Relaxed crystal structures

K3AgMo4O12 (Im-3m), relaxed in r2SCAN:
{"group": "Im-3m", "cell": {"a": 7.819}, "sites": [["Ag", "2a", 0, 0, 0], ["K", "6b", 0, 0.5, 0.5], ["Mo", "8c", 0.25, 0.25, 0.25], ["O", "24h", 0, 0.2497, 0.2497]]}

Na3AgMo4O12 (Im-3), relaxed in r2SCAN:
{"group": "Im-3", "cell": {"a": 7.7}, "sites": [["Ag", "2a", 0, 0, 0], ["Na", "6b", 0, 0.5, 0.5], ["Mo", "8c", 0.25, 0.25, 0.25], ["O", "24g", 0, 0.2279, 0.2725]]}

Ba4ZnMo3O12 (Im-3m), relaxed in r2SCAN:
{"group": "Im-3m", "cell": {"a": 8.114}, "sites": [["Zn", "2a", 0, 0, 0], ["Mo", "6b", 0, 0.5, 0.5], ["Ba", "8c", 0.25, 0.25, 0.25], ["O", "12e", 0.2625, 0, 0], ["O", "12d", 0.25, 0, 0.5]]}

K2Mo3ReO12 (R-3m), relaxed in r2SCAN:
{"group": "R-3m", "cell": {"a": 5.439, "c": 26.591}, "sites": [["Re", "3a", 0, 0, 0], ["Mo", "3b", 0, 0, 0.5], ["Mo", "6c", 0, 0, 0.2541], ["K", "6c", 0, 0, 0.1248], ["O", "18h", 0.8344, 0.1656, 0.0406], ["O", "18h", 0.5, 0.5, 0.1247]]}

K2Mo3ReO12 (Fmmm), relaxed in r2SCAN:
{"group": "Fmmm", "cell": {"a": 10.863, "b": 10.869, "c": 7.699}, "sites": [["Re", "4a", 0, 0, 0], ["Mo", "4b", 0, 0, 0.5], ["Mo", "8e", 0.25, 0.25, 0], ["K", "8d", 0.25, 0, 0.25], ["O", "8i", 0, 0, 0.247], ["O", "16o", 0.124, 0.1228, 0], ["O", "16o", 0.374, 0.1241, 0], ["O", "8f", 0.25, 0.25, 0.25]]}

K2WMo2ReO12 (R-3m), relaxed in r2SCAN:
{"group": "R-3m", "cell": {"a": 5.446, "c": 26.585}, "sites": [["Re", "3a", 0, 0, 0], ["W", "3b", 0, 0, 0.5], ["Mo", "6c", 0, 0, 0.2547], ["K", "6c", 0, 0, 0.1247], ["O", "18h", 0.8339, 0.1661, 0.0406], ["O", "18h", 0.4996, 0.5004, 0.1249]]}

K3AgWMo3O12 (R-3m), relaxed in r2SCAN:
{"group": "R-3m", "cell": {"a": 11.07, "c": 6.776}, "sites": [["Ag", "3a", 0, 0, 0], ["W", "3b", 0, 0, 0.5], ["K", "9e", 0.5, 0, 0], ["Mo", "9d", 0.5, 0, 0.5], ["O", "18h", 0.0823, 0.9177, 0.665], ["O", "18f", 0.2496, 0, 0]]}

K2WMo2ReO12 (P4/mmm), relaxed in r2SCAN:
{"group": "P4/mmm", "cell": {"a": 3.837, "c": 15.612}, "sites": [["Re", "1a", 0, 0, 0], ["W", "1b", 0, 0, 0.5], ["Mo", "2g", 0, 0, 0.2374], ["K", "2h", 0.5, 0.5, 0.3681], ["O", "2g", 0, 0, 0.123], ["O", "2g", 0, 0, 0.3787], ["O", "2f", 0, 0.5, 0], ["O", "2e", 0, 0.5, 0.5], ["O", "4i", 0, 0.5, 0.2476]]}
